Relaxed structures: Au(111) on BaWO4(001) (scheelite structure)

The metal film is strained to fit the substrate, and the learned potential PET-MAD placed it. DFT then relaxed the substrate's upper half and the film's two nearest planes, with the rest of the film rigid.

The strained film alone (52 Au atoms), relaxed in r2SCAN+rVV10:
52
Lattice="5.6148 5.6148 0 -11.2295 5.6148 0 0 0 32.1907" pbc="T T F"
Au -0.734 1.095 19.47
Au -5.491 2.819 19.472
Au -2.457 3.253 19.474
Au 0.558 3.691 19.47
Au 3.579 4.112 19.469
Au -7.225 4.974 19.472
Au -4.195 5.404 19.474
Au -1.169 5.851 19.475
Au 1.858 6.278 19.47
Au -8.956 7.133 19.471
Au -5.931 7.558 19.472
Au -2.909 8 19.474
Au -4.644 10.152 19.471
Au -2.369 1.573 21.859
Au 0.652 2.004 21.861
Au -4.102 3.727 21.86
Au -1.073 4.165 21.86
Au 1.949 4.597 21.858
Au 4.966 5.025 21.86
Au -8.859 5.45 21.857
Au -5.837 5.882 21.86
Au -2.81 6.316 21.859
Au 0.222 6.755 21.86
Au -7.563 8.044 21.859
Au -4.541 8.473 21.859
Au -1.515 8.906 21.859
Au -4.03 2.086 24.202
Au -1.006 2.518 24.202
Au 2.017 2.95 24.202
Au -5.757 4.246 24.202
Au -2.734 4.677 24.202
Au 0.289 5.109 24.202
Au 3.313 5.541 24.202
Au -10.508 5.973 24.202
Au -7.485 6.405 24.202
Au -4.462 6.837 24.202
Au -1.438 7.269 24.202
Au -6.189 8.996 24.202
Au -3.166 9.428 24.202
Au -0.862 0.934 26.569
Au -2.59 3.094 26.569
Au 0.433 3.526 26.569
Au 3.457 3.958 26.569
Au -7.341 4.821 26.569
Au -4.318 5.253 26.569
Au -1.294 5.685 26.569
Au 1.729 6.117 26.569
Au -9.068 6.981 26.569
Au -6.045 7.413 26.569
Au -3.022 7.845 26.569
Au 0.002 8.277 26.569
Au -4.75 10.004 26.569

The substrate's slab alone (12 Ba, 48 O and 12 W atoms), relaxed in r2SCAN+rVV10:
72
Lattice="5.6148 5.6148 0 -11.2295 5.6148 0 0 0 32.1907" pbc="T T F"
O -0.798 1.609 5.5
O -4.819 4.017 5.501
O 0.796 4.017 5.501
O -6.413 7.224 5.5
O -0.798 7.224 5.5
O -4.819 9.631 5.501
Ba -8.418 5.615 6.405
Ba -2.804 5.615 6.405
Ba 2.811 5.615 6.405
W -5.612 2.81 6.517
W 0.002 2.81 6.517
W -5.612 8.425 6.517
O 1.304 1.982 7.453
O -6.909 3.636 7.463
O -1.294 3.636 7.463
O -4.311 7.596 7.453
O 1.304 7.596 7.453
O -6.909 9.251 7.463
O -1.289 0.741 8.534
O -4.32 4.875 8.536
O 1.295 4.875 8.536
O -6.903 6.356 8.534
O -1.289 6.356 8.534
O -4.32 10.49 8.536
Ba -2.807 2.807 9.549
Ba 2.808 2.807 9.549
W -11.228 5.614 9.524
W -5.613 5.614 9.524
W 0.001 5.614 9.524
Ba -2.807 8.421 9.549
O 0.719 1.291 10.527
O -6.333 4.324 10.527
O -0.719 4.324 10.527
O -4.896 6.906 10.527
O 0.719 6.906 10.527
O -6.333 9.938 10.527
O -2.091 1.269 11.713
O -3.524 4.349 11.711
O 2.091 4.349 11.711
O -7.705 6.884 11.713
O -2.091 6.884 11.713
O -3.524 9.963 11.711
Ba -5.614 2.808 12.666
Ba 0.001 2.808 12.666
W -8.421 5.615 12.736
W -2.806 5.615 12.736
W 2.808 5.615 12.736
Ba -5.614 8.423 12.666
O -7.122 4.859 13.71
O -1.507 4.859 13.71
O 4.108 4.859 13.71
O -9.717 6.375 13.712
O -4.102 6.375 13.712
O 1.513 6.375 13.712
O -4.097 3.65 14.749
O 1.518 3.65 14.749
O -4.097 9.265 14.749
O -1.509 1.973 14.759
O -7.124 7.587 14.759
O -1.509 7.587 14.759
W -2.805 2.813 15.693
W 2.809 2.813 15.693
W -2.805 8.428 15.693
Ba 0.003 0.003 15.827
Ba -5.612 5.617 15.827
Ba 0.003 5.617 15.827
O -7.621 4.01 16.714
O -2.006 4.01 16.714
O 3.608 4.01 16.714
O -9.227 7.237 16.715
O -3.612 7.237 16.715
O 2.003 7.237 16.715

The strained film alone (52 Au atoms), relaxed in r2SCAN+rVV10:
52
Lattice="5.6148 5.6148 0 -11.2295 5.6148 0 0 0 32.1907" pbc="T T F"
Au -0.539 1.025 18.991
Au -5.29 2.753 18.991
Au -2.267 3.185 18.991
Au 0.756 3.617 18.991
Au 3.78 4.049 18.991
Au -7.018 4.913 18.991
Au -3.994 5.344 18.991
Au -0.971 5.776 18.991
Au 2.052 6.208 18.991
Au -8.745 7.072 18.991
Au -5.722 7.504 18.991
Au -2.699 7.936 18.991
Au -4.426 10.095 18.991
Au -2.152 1.528 21.387
Au 0.871 1.96 21.387
Au -3.88 3.688 21.387
Au -0.857 4.119 21.387
Au 2.167 4.551 21.387
Au -8.631 5.415 21.387
Au -5.608 5.847 21.387
Au -2.584 6.279 21.387
Au 0.439 6.711 21.387
Au -7.335 8.007 21.387
Au -4.312 8.438 21.387
Au -1.289 8.87 21.387
Au -6.039 10.598 21.387
Au -3.772 2.068 23.724
Au -0.749 2.5 23.724
Au 2.274 2.932 23.724
Au -5.5 4.227 23.724
Au -2.477 4.659 23.724
Au 0.547 5.091 23.724
Au 3.57 5.523 23.724
Au -10.251 5.955 23.724
Au -7.227 6.387 23.724
Au -4.204 6.819 23.724
Au -1.181 7.251 23.724
Au -5.932 8.978 23.724
Au -2.908 9.41 23.724
Au -0.605 0.916 26.091
Au -2.333 3.076 26.091
Au 0.691 3.508 26.091
Au 3.714 3.939 26.091
Au -7.083 4.803 26.091
Au -4.06 5.235 26.091
Au -1.037 5.667 26.091
Au 1.987 6.099 26.091
Au -8.811 6.963 26.091
Au -5.788 7.395 26.091
Au -2.764 7.827 26.091
Au 0.259 8.258 26.091
Au -4.492 9.986 26.091
